Relaxed structures from a DFT study of interstitial Zn in InAl7N8 (Cm)

They can include metastable forms and reference structures, such as a clean host or a free molecule. Learned potentials proposed many of the starting structures, and made any amorphous part.

A periodic cell (Al28In4N32Zn, charge +2), relaxed in r2SCAN:
65
Lattice="-5.0701 6.3149 5.4776 5.0701 6.3149 -5.4776 -5.1002 6.3149 -5.4806" pbc="T T T"
Al -0.125 11.091 -8.106
N -0.719 9.45 -7.425
Al -2.615 9.449 -7.272
Al -2.527 12.646 -7.282
N -0.611 12.651 -7.26
Al -2.579 15.764 -7.304
N 1.933 6.324 -5.466
In 0.013 9.449 -5.457
N 2.116 9.448 -5.469
In -5.069 12.633 -5.48
N -2.962 12.618 -5.463
In -5.068 18.893 -5.478
Al 0.01 6.319 -5.436
Al -5.115 9.448 -5.431
N -3.166 9.45 -5.44
Al 0.01 12.578 -5.434
N -2.77 15.766 -5.415
N -0.669 7.757 -4.476
Al -2.543 7.87 -4.547
Al 2.554 7.887 -4.517
N -5.746 7.959 -4.48
N -5.748 10.936 -4.481
Al -2.544 11.031 -4.546
N -0.67 11.14 -4.475
Al -2.349 14.103 -4.541
N -5.8 14.308 -4.431
N -5.798 17.215 -4.429
Zn -4.18 15.781 -4.126
N -3.21 4.661 -2.766
N -3.211 7.848 -2.751
N -3.211 11.051 -2.75
N -3.211 14.236 -2.77
Al 0.021 4.735 -2.668
N 1.923 4.745 -2.661
Al -5.107 7.881 -2.747
Al -0.027 7.852 -2.735
N 1.892 7.87 -2.705
Al -5.108 11.016 -2.748
Al -0.027 11.047 -2.734
Al -5.191 14.125 -2.634
N -5.747 9.449 -1.989
Al -2.629 9.449 -1.989
N -0.723 6.295 -1.95
N -0.699 9.449 -1.906
N -0.722 12.601 -1.947
Al -2.47 3.132 -1.794
N -0.568 3.134 -1.808
Al -2.604 6.289 -1.835
Al -7.596 12.57 -1.805
N -5.678 12.563 -1.784
Al -2.603 12.611 -1.836
Al -0.953 9.447 -0.098
N -3.138 6.256 0.013
In -5.09 9.443 -0.024
N -2.868 9.447 -0.018
N -8.031 12.598 0.013
Al -7.417 11.115 0.937
Al -2.518 4.694 0.961
N -5.573 7.733 1.042
Al -2.635 7.785 1.014
Al -2.639 11.109 1.011
N -5.573 11.163 1.04
N -3.178 4.714 2.774
Al -5.05 7.847 2.811
N -3.149 7.841 2.818

A periodic cell (Al28In4N32Zn), relaxed in r2SCAN:
65
Lattice="-5.0701 6.3149 5.4776 5.0701 6.3149 -5.4776 -5.1002 6.3149 -5.4806" pbc="T T T"
Al -0.046 10.986 -8.224
N -0.727 9.462 -7.399
Al -2.614 9.461 -7.262
Al -2.487 12.619 -7.29
N -0.585 12.61 -7.322
Zn -3.99 14.91 -6.058
In 0.012 9.452 -5.452
N 2.116 9.459 -5.47
N -2.89 12.631 -5.45
Al -0.039 12.564 -5.473
In -5.119 12.732 -5.454
In -5.075 18.829 -5.467
N -2.963 6.274 -5.444
Al -0.012 6.335 -5.422
N 1.908 6.339 -5.447
Al -5.12 9.464 -5.434
N -3.169 9.465 -5.422
Al -2.542 7.873 -4.53
Al 2.556 7.892 -4.537
N -5.742 7.954 -4.508
N -5.751 10.96 -4.503
Al -2.53 11.04 -4.525
N -0.661 11.141 -4.472
N -0.668 7.774 -4.447
Al -2.331 14.145 -4.434
N -5.887 17.225 -4.433
N -6.111 14.159 -4.253
N -3.194 4.687 -2.754
Al -5.069 7.849 -2.785
Al -5.068 11.101 -2.783
N -3.209 11.099 -2.753
Al -0.01 4.75 -2.656
N -3.199 7.852 -2.75
Al -0.098 7.882 -2.67
N 1.939 7.924 -2.687
Al -0.052 11.059 -2.724
Al -5.147 14.209 -2.704
N -3.183 14.222 -2.729
N 1.888 4.752 -2.644
N -5.582 9.475 -2.075
Al -7.413 9.564 -1.974
N -0.77 6.279 -1.949
Al -2.681 9.483 -1.943
N -0.818 9.528 -1.937
N -0.738 12.608 -1.926
Al -2.518 3.155 -1.825
N -0.608 3.153 -1.798
Al -2.632 6.281 -1.836
Al -7.576 12.626 -1.793
N -5.661 12.607 -1.77
Al -2.613 12.628 -1.812
N -3.212 6.245 -0.012
N -2.928 9.447 0.005
N -7.516 9.492 -0.021
In -5.149 9.477 -0.02
Al -0.925 9.331 0.067
Al -2.527 4.738 0.918
Al -7.477 11.069 0.979
Al -2.658 11.106 1.012
N -5.531 7.721 1.066
Al -2.817 7.766 1.062
N -5.59 11.196 1.063
N -3.151 4.761 2.749
Al -5.092 7.861 2.862
N -3.242 7.863 2.909

A periodic cell (Al28In4N32Zn, charge +1, atomic moments summing to 0.7 μB), relaxed in r2SCAN:
65
Lattice="-5.0701 6.3149 5.4776 5.0701 6.3149 -5.4776 -5.1002 6.3149 -5.4806" pbc="T T T"
Al -0.046 11.003 -8.207
N -0.734 9.464 -7.416
Al -2.618 9.463 -7.269
Al -2.489 12.615 -7.279
N -0.585 12.616 -7.295
Zn -4.065 14.863 -6.175
In 0.008 9.461 -5.474
N 2.112 9.462 -5.47
Al -0.028 12.575 -5.451
N -2.587 15.793 -5.491
In -5.074 18.87 -5.465
Al -0.029 6.329 -5.445
N 1.894 6.35 -5.447
Al -5.122 9.453 -5.433
N -3.173 9.465 -5.428
N -2.93 12.642 -5.444
N -0.684 7.778 -4.481
Al -2.555 7.874 -4.542
Al 2.549 7.9 -4.535
N -5.75 7.965 -4.48
N -5.753 10.934 -4.476
Al -2.531 11.039 -4.525
N -0.661 11.136 -4.458
Al -2.367 14.158 -4.439
N -5.895 17.282 -4.412
N -5.984 14.217 -4.333
Al -5.065 7.855 -2.763
Al -5.051 11.082 -2.763
N -3.199 4.688 -2.744
Al -0.02 4.731 -2.67
Al -0.107 7.83 -2.744
N -3.182 7.861 -2.741
N 1.914 7.922 -2.672
N -3.178 11.071 -2.736
Al -0.02 11.063 -2.717
Al -5.121 14.217 -2.703
N -3.181 14.217 -2.723
N 1.876 4.758 -2.641
N -0.765 6.27 -1.959
N -5.592 9.473 -2.034
Al -7.419 9.568 -1.956
Al -2.641 9.465 -1.922
N -0.712 9.486 -1.853
N -0.723 12.602 -1.926
Al -2.512 3.148 -1.825
N -0.599 3.14 -1.798
Al -2.632 6.275 -1.835
Al -7.573 12.622 -1.799
N -5.657 12.61 -1.798
Al -2.601 12.63 -1.81
N -3.187 6.256 0.003
In -0.028 6.327 0.015
In -5.129 9.463 0
N -2.906 9.462 0.02
N -8.037 12.592 0.024
Al -0.962 9.435 0.105
Al -2.528 4.726 0.928
Al -2.737 7.77 1.044
Al -7.514 11.065 0.978
Al -2.675 11.145 1.03
N -5.622 11.182 1.044
N -5.573 7.729 1.062
N -3.143 4.756 2.752
Al -5.08 7.855 2.842
N -3.207 7.86 2.865

A periodic cell (Al28In4N32Zn, charge +1, atomic moments summing to 0.7 μB), relaxed in r2SCAN:
65
Lattice="-5.0701 6.3149 5.4776 5.0701 6.3149 -5.4776 -5.1002 6.3149 -5.4806" pbc="T T T"
Al -0.123 11.043 -8.174
N -0.74 9.45 -7.406
Al -2.627 9.449 -7.268
Al -2.518 12.63 -7.289
N -0.603 12.624 -7.275
Al 0 6.358 -5.453
N 1.897 6.362 -5.485
In 0.012 9.449 -5.459
N 2.117 9.449 -5.475
Al 0.002 12.54 -5.453
N -2.951 12.614 -5.461
In -5.072 12.663 -5.469
In -5.071 18.865 -5.47
Al -5.12 9.449 -5.432
N -3.176 9.449 -5.433
N -0.677 7.774 -4.456
Al -2.548 7.877 -4.535
Al 2.557 7.884 -4.525
N -5.742 7.959 -4.492
N -5.742 10.939 -4.492
Al -2.548 11.02 -4.536
N -0.677 11.124 -4.456
Al -2.289 14.073 -4.533
N -5.968 14.197 -4.403
N -5.969 17.335 -4.402
Zn -4.035 15.762 -4.296
N -3.184 4.67 -2.782
Al -5.095 7.864 -2.759
Al -5.096 11.035 -2.76
N -3.186 14.229 -2.784
N -3.204 7.849 -2.742
Al -0.034 7.868 -2.708
N 1.899 7.872 -2.704
N -3.205 11.049 -2.742
Al -0.034 11.031 -2.708
Al -5.196 14.171 -2.696
Al 0.009 4.744 -2.646
N 1.886 4.743 -2.63
N -5.703 9.449 -2.035
N -0.728 6.304 -1.938
Al -2.624 9.449 -1.945
N -0.707 9.45 -1.852
N -0.728 12.596 -1.939
Al -2.481 3.134 -1.807
N -0.584 3.134 -1.809
Al -2.608 6.286 -1.831
Al -7.597 9.448 -1.85
Al -7.589 12.583 -1.811
N -5.674 12.589 -1.797
Al -2.609 12.613 -1.833
N -3.173 6.22 -0.007
N -7.575 9.448 0.039
In -5.128 9.447 -0.035
N -2.899 9.449 -0.002
Al -0.927 9.452 0.021
N -8.021 12.598 0.017
Al -7.361 11.139 0.946
Al -2.513 4.698 0.953
N -5.515 7.7 1.046
Al -2.736 7.762 1.014
Al -2.736 11.136 1.014
N -5.515 11.197 1.046
N -3.171 4.711 2.775
Al -5.06 7.84 2.831
N -3.183 7.841 2.848

A periodic cell (Al28In4N32Zn, charge +1, atomic moments summing to 0.7 μB), relaxed in r2SCAN:
65
Lattice="-5.0701 6.3149 5.4776 5.0701 6.3149 -5.4776 -5.1002 6.3149 -5.4806" pbc="T T T"
Al -0.059 11.081 -8.222
N -0.666 9.498 -7.496
Al 2.416 9.505 -7.405
Al -2.56 9.494 -7.312
Al -2.558 12.629 -7.272
N -0.644 12.635 -7.259
Al -2.664 15.822 -7.254
N -2.974 6.345 -5.451
In -5.094 6.401 -5.455
In -0.092 9.51 -5.496
N 2.13 9.511 -5.465
Al -0.006 6.277 -5.442
N -2.548 9.467 -5.425
In -5.108 12.613 -5.449
N -2.99 12.645 -5.446
Al -5.151 15.821 -5.413
N -3.208 15.816 -5.419
Al -2.286 7.79 -4.529
Al 2.332 7.834 -4.455
Al -2.367 11.162 -4.515
Al -2.583 14.241 -4.517
N -5.78 14.337 -4.477
N -5.774 17.314 -4.477
N -0.456 7.751 -4.42
N -5.954 7.969 -4.395
N -6.037 11.113 -4.377
N -0.511 11.249 -4.416
Zn -4.072 9.382 -4.281
N -3.225 7.976 -2.783
N -3.238 4.79 -2.729
Al -0.066 4.775 -2.693
N 1.866 4.761 -2.685
Al -5.254 7.903 -2.654
N -3.207 11.047 -2.747
Al -5.204 11.089 -2.702
Al -5.127 14.227 -2.745
N -3.235 14.221 -2.724
Al -0.014 7.893 -2.633
N 1.867 7.894 -2.622
Al -0.035 11.116 -2.637
N -0.765 6.34 -1.922
N -5.85 9.505 -1.911
N -0.753 12.679 -1.918
N -0.739 3.199 -1.835
Al -2.648 6.357 -1.821
Al -2.509 9.51 -1.794
N -0.61 9.501 -1.792
Al -7.609 12.676 -1.803
N -5.692 12.669 -1.782
Al -2.632 12.657 -1.818
Al -0.974 3.249 0.039
Al -5.121 6.408 0.046
N -3.224 6.423 0.003
In -5.091 9.502 0.032
N -2.984 9.506 0.016
N -3.179 12.603 0.014
Al -2.781 4.887 1.03
N -5.784 7.83 1.043
Al -2.551 7.941 0.967
Al -7.645 11.071 0.957
Al -2.546 11.07 0.971
N -5.773 11.183 1.036
Al -5.135 7.928 2.79
N -3.202 7.921 2.788
N -3.23 4.796 2.861

A periodic cell (Al56In8N64Zn, charge +2), relaxed in r2SCAN:
129
Lattice="-10.1702 -6.3149 -0.003 10.1702 -6.3149 0.003 0.0301 -6.3149 10.9582" pbc="T T T"
N -2.942 -9.472 0.008
Al -0.007 -9.472 0.034
N 1.954 -9.472 0.024
In -10.124 -6.334 0.001
N -8.016 -6.3 0.002
Al -5.063 -6.301 0.011
N -3.129 -6.317 0.018
In 0.046 -6.295 0.004
N 2.155 -6.329 0.004
Al 5.107 -6.328 0.015
N 7.041 -6.313 0.021
N 2.289 -3.157 0.056
Al -7.439 -7.807 0.92
Al 2.729 -4.821 0.924
Al -2.517 -11.037 0.958
N -0.634 -10.954 1.011
Al 2.574 -11.035 0.953
N -0.634 -7.99 1.011
Al -2.517 -7.907 0.957
Al 2.574 -7.909 0.953
N 4.473 -7.79 1.009
Al 7.553 -7.813 1.025
N -5.616 -7.748 1.022
N 4.553 -4.881 1.025
N -5.697 -4.839 1.006
Al -2.617 -4.818 1.022
N -0.692 -4.611 1.058
N -0.692 -1.705 1.058
Zn 0.908 -3.15 1.37
N -8.3 -7.942 2.708
N 1.871 -4.688 2.712
Al -5.047 -11.069 2.77
N -3.148 -11.063 2.773
Al 5.057 -11.073 2.778
Al 0.007 -11.015 2.754
N 1.922 -11.037 2.757
Al -5.046 -7.875 2.771
N -3.148 -7.881 2.773
Al 0.007 -7.929 2.754
N 1.922 -7.908 2.756
Al 5.058 -7.871 2.778
N 6.982 -7.865 2.804
N -3.19 -4.765 2.801
Al -0.099 -14.142 2.866
Al -0.095 -4.801 2.863
N -0.69 -9.472 3.526
N -5.808 -6.332 3.516
N 4.363 -6.298 3.519
N -0.718 -3.157 3.539
Al -2.509 -12.601 3.686
N -0.589 -12.582 3.702
Al 2.482 -12.624 3.655
Al -7.546 -9.472 3.678
N -5.647 -9.472 3.654
Al -2.571 -9.472 3.662
Al 2.594 -9.472 3.663
N 4.515 -9.472 3.673
Al 7.545 -9.473 3.69
N -0.588 -6.361 3.7
Al -2.508 -6.343 3.686
Al 2.482 -6.321 3.655
In 0.017 -15.788 5.514
N -2.969 -12.637 5.492
Al -0.006 -12.617 5.546
N 1.936 -12.631 5.498
In 5.091 -12.626 5.48
N -8.048 -9.472 5.475
Al -5.091 -9.472 5.515
N -3.141 -9.472 5.504
In 0.022 -9.472 5.484
N 2.131 -9.472 5.487
Al 5.07 -9.472 5.53
N 7.026 -9.473 5.524
N -2.968 -6.308 5.492
Al -0.006 -6.327 5.545
N 1.936 -6.313 5.498
In 5.091 -6.319 5.48
Al -2.524 -14.206 6.444
Al 2.556 -14.209 6.431
Al -7.614 -11.05 6.428
Al -2.529 -11.063 6.414
Al 7.647 -11.053 6.448
Al 2.562 -11.045 6.439
Al -2.528 -7.882 6.414
Al 2.562 -7.899 6.439
N -0.644 -14.088 6.505
N -0.654 -11.159 6.498
N -5.743 -10.936 6.476
N 4.438 -10.941 6.498
N -5.743 -8.008 6.477
N 4.438 -8.004 6.499
N -0.653 -7.785 6.498
N -0.644 -4.857 6.505
N -3.145 -14.226 8.248
Al 0.016 -14.188 8.247
N 1.933 -14.189 8.242
Al 5.066 -14.206 8.214
N -8.237 -11.071 8.238
Al -5.104 -11.053 8.211
N -3.199 -11.067 8.209
Al 0.006 -11.07 8.229
Al 5.114 -11.032 8.231
N -3.199 -7.878 8.209
Al 0.006 -7.874 8.229
Al 5.114 -7.913 8.231
Al 0.015 -4.757 8.247
N 1.917 -11.057 8.254
N 7.025 -11.034 8.252
N 1.917 -7.888 8.254
N -0.679 -12.618 9.021
N -5.752 -9.472 8.992
Al -2.601 -9.473 8.956
N 4.432 -9.472 8.985
N -0.679 -6.327 9.021
Al -2.46 -15.787 9.136
N -0.538 -15.787 9.147
Al 2.512 -15.787 9.127
Al -7.552 -12.633 9.118
N -5.634 -12.636 9.14
Al -2.566 -12.636 9.121
Al 2.619 -12.626 9.121
N 4.536 -12.623 9.143
Al 7.604 -12.624 9.124
N -0.674 -9.473 9.052
Al 2.549 -9.472 9.128
In -5.031 -15.787 10.94
In -5.035 -9.472 10.935
N -2.832 -9.473 10.94
Al -0.919 -9.474 10.858

A periodic cell (Al56In8N64Zn), relaxed in r2SCAN:
129
Lattice="-10.1702 -6.3149 -0.003 10.1702 -6.3149 0.003 0.0301 -6.3149 10.9582" pbc="T T T"
Al -0.019 -9.476 0.027
N 1.946 -9.477 0.02
N -8.033 -6.325 0
Al -5.118 -6.324 0.011
N 2.195 -6.326 0.024
Al 5.097 -6.328 0.019
N 7.026 -6.316 0.003
In -0.018 -6.241 0.018
In 0.017 -0.074 0.003
Al -0.892 -3.291 0.051
Al 2.549 -11.054 0.947
Al -2.523 -11.045 0.941
Al -2.528 -7.907 0.941
N -0.636 -10.968 0.99
N -0.64 -8 0.996
Al -7.51 -7.868 0.962
Al 2.567 -7.907 0.956
N 4.466 -7.796 1.011
Al 7.552 -7.833 0.999
N -5.725 -4.846 1.007
Al 2.747 -4.788 1.031
N -0.757 -1.71 1.032
N -5.649 -7.735 1.05
Al -2.762 -4.862 1.053
N 4.587 -4.892 1.05
N -0.975 -4.774 1.214
Al -0.001 -11.045 2.739
N -8.265 -7.923 2.728
Al -0.002 -7.906 2.745
N 1.91 -4.715 2.742
Al -0.014 -1.632 2.734
Al -5.018 -11.075 2.782
N -3.12 -11.073 2.774
Al 5.001 -11.072 2.796
N 1.918 -11.038 2.756
Al -5.051 -7.867 2.772
N -3.14 -7.874 2.77
N 1.918 -7.908 2.757
Al 5.059 -7.876 2.774
N 6.966 -7.876 2.792
Al -0.037 -4.732 2.771
N -3.294 -4.768 2.853
N -0.678 -9.479 3.514
N -5.825 -6.336 3.534
N 4.375 -6.303 3.52
N -0.721 -3.165 3.536
Al -7.565 -9.469 3.634
Al 2.486 -6.31 3.648
Al -2.462 -12.636 3.656
N -0.548 -12.649 3.652
Al 2.469 -12.644 3.65
N -5.636 -9.476 3.654
Al -2.56 -9.47 3.652
Al 2.575 -9.468 3.655
N 4.482 -9.461 3.675
Al 7.556 -9.486 3.664
Al -2.478 -6.314 3.663
N -0.557 -6.328 3.69
In -5.048 -12.619 5.459
N -2.939 -12.632 5.474
Al -0.002 -12.631 5.51
N 1.94 -12.62 5.507
In -10.138 -9.473 5.469
N -8.031 -9.463 5.464
Al -5.09 -9.466 5.505
N -3.132 -9.47 5.5
In 0.019 -9.476 5.481
N 2.131 -9.464 5.486
Al 5.081 -9.466 5.514
N 7.033 -9.469 5.513
In -5.053 -6.314 5.464
N -2.946 -6.313 5.485
Al 0.007 -6.312 5.511
N 1.952 -6.301 5.493
Al -2.492 -14.206 6.42
Al 2.556 -14.202 6.422
Al -2.515 -11.058 6.419
Al 7.674 -11.052 6.425
Al -7.609 -11.038 6.415
Al 2.57 -11.041 6.42
Al -2.512 -7.883 6.419
Al 2.57 -7.873 6.403
N -0.621 -14.099 6.483
N -0.638 -11.172 6.49
N -5.737 -10.932 6.469
N 4.448 -10.941 6.48
N -5.743 -8.002 6.471
N 4.447 -7.989 6.475
N -0.635 -7.768 6.47
N -0.623 -4.848 6.489
Al -4.993 -14.185 8.182
N -3.116 -14.214 8.213
Al 0.003 -14.187 8.237
N 1.931 -14.173 8.239
Al 5.061 -14.2 8.209
N -8.237 -11.058 8.229
N -3.214 -11.058 8.206
Al 5.173 -11.052 8.194
Al -5.11 -11.043 8.208
N 7.065 -11.047 8.227
N -3.222 -7.865 8.2
Al -0.009 -7.879 8.213
N 1.941 -7.866 8.218
Al 0.014 -4.752 8.235
Al -0.056 -11.059 8.266
N 1.962 -11.005 8.264
N 4.611 -9.455 8.906
N -0.728 -12.658 8.989
N -5.769 -9.464 8.986
Al -2.622 -9.453 8.997
N -0.777 -9.406 8.99
Al 2.794 -9.364 8.988
N -0.667 -6.319 9.001
Al -2.469 -15.785 9.127
N -0.541 -15.79 9.135
Al 2.5 -15.777 9.126
Al -7.564 -12.62 9.118
N -5.65 -12.634 9.121
Al -2.589 -12.633 9.119
Al 2.636 -12.627 9.136
N 4.544 -12.61 9.131
Al 7.616 -12.634 9.117
Zn 1.139 -10.381 10.336
In -5.055 -9.477 10.938
N -2.88 -9.498 10.947
N 2.644 -9.441 10.927
N -2.928 -15.793 10.955
N -3.18 -12.67 10.951
In 5.096 -9.458 10.954

A periodic cell (Al28In4N32Zn, charge +2), relaxed in r2SCAN:
65
Lattice="-5.0701 6.3149 5.4776 5.0701 6.3149 -5.4776 -5.1002 6.3149 -5.4806" pbc="T T T"
Al -0.057 11.029 -8.181
N -0.727 9.461 -7.4
Al -2.614 9.431 -7.305
Al -2.531 12.624 -7.259
N -0.623 12.626 -7.272
Al -2.614 15.815 -7.305
N -3.029 6.307 -5.473
N -3.252 9.346 -5.501
N -3.255 15.901 -5.502
In -0.035 9.468 -5.438
N 2.071 9.454 -5.446
Al -0.137 6.307 -5.33
N -2.965 12.624 -5.345
N 1.761 6.31 -5.108
Al -2.718 10.838 -4.649
Al -2.72 14.41 -4.65
Al -2.606 7.849 -4.496
N -5.752 10.922 -4.456
N -5.751 14.325 -4.457
N -0.74 7.813 -4.406
Al 2.485 7.9 -4.414
N -5.812 7.982 -4.439
N -0.787 11.219 -4.402
N -5.812 17.268 -4.434
Al -1.81 12.627 -3.47
N -3.162 11.039 -2.807
N -3.161 14.207 -2.807
N -3.222 4.709 -2.691
Al -0.048 4.749 -2.671
Al -5.127 7.905 -2.709
N -3.223 7.907 -2.691
Al -0.05 7.872 -2.674
Al -5.114 11.037 -2.709
Al 0.052 10.989 -2.669
Al -5.114 14.21 -2.709
N 1.87 4.727 -2.603
N 1.868 7.891 -2.603
N -0.653 12.624 -2.021
N -0.742 6.311 -1.924
N -5.798 9.471 -1.923
Al -2.525 3.141 -1.82
N -0.618 3.148 -1.791
Al -2.63 6.308 -1.817
Al -2.527 9.475 -1.82
N -0.619 9.471 -1.789
Al -7.595 12.623 -1.815
N -5.66 12.623 -1.769
Zn -2.926 12.619 -1.455
Al -0.1 3.112 0.046
Al -5.073 6.308 -0.012
N -3.167 6.311 0.041
In -0.02 6.307 0.019
In -5.104 9.466 0.037
N -3.001 9.48 0.031
Al -0.103 9.509 0.048
In -0.059 12.626 0.002
Al -2.528 4.728 0.95
Al -2.528 7.893 0.952
Al -7.675 11.081 0.982
N -5.856 7.715 1.074
Al -2.586 11.034 1.064
N -5.81 11.117 1.074
N -3.152 4.746 2.748
N -3.151 7.87 2.749
Al -5.017 7.944 2.81

A periodic cell (Al28In4N32Zn), relaxed in r2SCAN:
65
Lattice="-5.0701 6.3149 5.4776 5.0701 6.3149 -5.4776 -5.1002 6.3149 -5.4806" pbc="T T T"
Al -0.109 11.012 -8.25
N -0.751 9.472 -7.398
Al -2.633 9.471 -7.262
Al -2.505 12.636 -7.294
N -0.593 12.622 -7.293
N -2.937 6.301 -5.454
Al -0.012 6.412 -5.47
N 1.865 6.418 -5.496
In 0.015 9.471 -5.469
N 2.12 9.472 -5.472
Al -0.011 12.529 -5.472
N -2.937 12.643 -5.454
In -5.069 18.846 -5.451
Al -5.12 9.471 -5.429
N -3.179 9.472 -5.422
In -5.07 12.73 -5.45
Al -2.553 7.905 -4.523
Al 2.566 7.902 -4.529
N -5.731 7.974 -4.502
N -5.73 10.97 -4.503
Al -2.554 11.038 -4.523
Al -2.243 14.086 -4.519
N -0.684 7.811 -4.44
N -0.684 11.133 -4.441
N -6.122 14.127 -4.374
Zn -3.955 15.78 -4.439
N -6.116 17.443 -4.376
N -3.145 4.71 -2.777
Al -5.084 7.873 -2.767
Al -5.085 11.071 -2.767
Al -5.182 14.246 -2.773
N -3.145 14.236 -2.781
N -3.195 7.873 -2.728
Al -0.037 7.905 -2.686
N 1.908 7.895 -2.698
Al -0.038 11.039 -2.687
N -3.195 11.07 -2.729
Al -0.003 4.773 -2.62
N 1.855 4.762 -2.596
N -5.679 9.472 -2.073
N -0.724 6.338 -1.921
Al -7.564 9.472 -1.859
Al -2.608 9.472 -1.902
N -0.727 12.606 -1.923
Al -2.488 3.158 -1.815
N -0.596 3.157 -1.804
Al -2.605 6.307 -1.819
N -0.707 9.472 -1.802
Al -7.574 12.622 -1.817
N -5.663 12.636 -1.813
Al -2.607 12.636 -1.819
In -5.137 9.474 -0.055
N -3.207 6.209 -0.02
N -7.425 9.472 0.027
N -2.94 9.472 0.016
Al -0.917 9.47 0.157
Al -2.504 4.727 0.948
Al -2.842 7.763 1.018
Al -7.32 11.171 0.961
Al -2.836 11.178 1.017
N -5.461 7.699 1.052
N -5.467 11.244 1.054
N -3.163 4.735 2.778
Al -5.074 7.855 2.859
N -3.216 7.867 2.884

A periodic cell (Al28In4N32Zn, charge +2), relaxed in HSE06:
65
Lattice="-5.0701 6.3149 5.4776 5.0701 6.3149 -5.4776 -5.1002 6.3149 -5.4806" pbc="T T T"
Al -0.131 11.098 -8.1
N -0.713 9.448 -7.427
Al -2.612 9.447 -7.276
Al -2.53 12.648 -7.283
N -0.612 12.658 -7.254
Al -2.584 15.765 -7.299
N 1.942 6.321 -5.464
In 0.018 9.448 -5.462
N 2.118 9.449 -5.475
In -5.066 12.645 -5.473
N -2.963 12.619 -5.464
In -5.065 18.882 -5.475
Al 0.018 6.325 -5.433
Al -5.112 9.45 -5.427
N -3.162 9.448 -5.445
Al 0.014 12.575 -5.431
N -2.766 15.763 -5.408
N -0.668 7.762 -4.476
Al -2.543 7.866 -4.548
Al 2.549 7.89 -4.516
N -5.748 7.954 -4.488
N -5.747 10.944 -4.487
Al -2.543 11.03 -4.548
N -0.667 11.135 -4.476
Al -2.349 14.101 -4.535
N -5.795 14.317 -4.428
N -5.79 17.207 -4.429
Zn -4.176 15.773 -4.122
N -3.217 4.661 -2.772
N -3.217 7.842 -2.754
Al -5.114 7.884 -2.752
Al -5.113 11.016 -2.75
N -3.216 11.054 -2.755
N -3.214 14.239 -2.765
Al 0.018 4.738 -2.666
N 1.921 4.744 -2.659
Al -0.03 7.851 -2.732
N 1.891 7.873 -2.704
Al -0.031 11.046 -2.732
Al -5.194 14.115 -2.627
N -5.747 9.45 -1.983
Al -2.638 9.448 -2.003
N -0.721 6.296 -1.938
N -0.709 9.448 -1.912
N -0.722 12.601 -1.94
Al -2.467 3.137 -1.801
N -0.564 3.134 -1.805
Al -2.605 6.285 -1.839
Al -7.599 12.565 -1.805
N -5.682 12.558 -1.777
Al -2.606 12.61 -1.838
Al -0.964 9.446 -0.104
N -3.132 6.263 0.012
In -5.085 9.452 -0.023
N -2.874 9.451 -0.027
N -8.031 12.592 0.015
Al -7.408 11.111 0.939
Al -2.52 4.695 0.959
N -5.571 7.736 1.037
Al -2.633 7.791 1.015
Al -2.632 11.107 1.017
N -5.562 11.163 1.037
N -3.18 4.711 2.771
Al -5.053 7.846 2.81
N -3.15 7.837 2.818

A periodic cell (Al28In4N32Zn, charge +1, net moment 1 μB), relaxed in HSE06:
65
Lattice="-5.0701 6.3149 5.4776 5.0701 6.3149 -5.4776 -5.1002 6.3149 -5.4806" pbc="T T T"
Al -0.047 11.002 -8.206
N -0.732 9.461 -7.415
Al -2.619 9.465 -7.269
Al -2.491 12.621 -7.275
N -0.586 12.616 -7.294
Zn -4.066 14.87 -6.19
In 0.008 9.462 -5.478
N 2.107 9.463 -5.47
N -2.59 15.791 -5.498
In -5.077 18.869 -5.463
Al -0.028 6.326 -5.449
N 1.895 6.354 -5.444
Al -5.123 9.453 -5.431
N -3.173 9.466 -5.429
N -2.939 12.644 -5.442
Al -0.029 12.571 -5.449
N -0.684 7.78 -4.493
Al -2.556 7.872 -4.547
Al 2.546 7.905 -4.528
N -5.75 7.961 -4.481
N -5.751 10.937 -4.477
Al -2.531 11.041 -4.526
N -0.658 11.13 -4.454
Al -2.365 14.16 -4.442
N -5.897 17.289 -4.412
N -5.986 14.213 -4.341
Al -0.117 7.824 -2.757
Al -5.062 7.852 -2.764
Al -5.045 11.085 -2.765
N -3.199 4.686 -2.745
Al -0.024 4.732 -2.67
N -3.178 7.859 -2.744
N 1.91 7.931 -2.664
N -3.172 11.073 -2.734
Al -0.022 11.056 -2.711
Al -5.122 14.218 -2.711
N -3.178 14.219 -2.725
N 1.874 4.763 -2.637
N -0.762 6.272 -1.951
N -5.574 9.473 -2.03
Al -7.398 9.574 -1.958
Al -2.638 9.464 -1.926
N -0.719 12.598 -1.921
Al -2.512 3.149 -1.825
N -0.599 3.14 -1.796
Al -2.632 6.272 -1.837
N -0.708 9.474 -1.844
Al -7.572 12.621 -1.798
N -5.656 12.613 -1.801
Al -2.6 12.634 -1.809
N -3.187 6.254 0.003
In -0.025 6.327 0.017
In -5.125 9.461 0.002
N -2.913 9.463 0.02
N -8.044 12.59 0.023
Al -0.98 9.439 0.115
Al -2.529 4.723 0.932
Al -2.738 7.766 1.048
Al -7.515 11.061 0.974
N -5.621 11.178 1.041
Al -2.678 11.15 1.035
N -5.571 7.732 1.059
N -3.142 4.754 2.756
Al -5.082 7.852 2.843
N -3.209 7.86 2.867
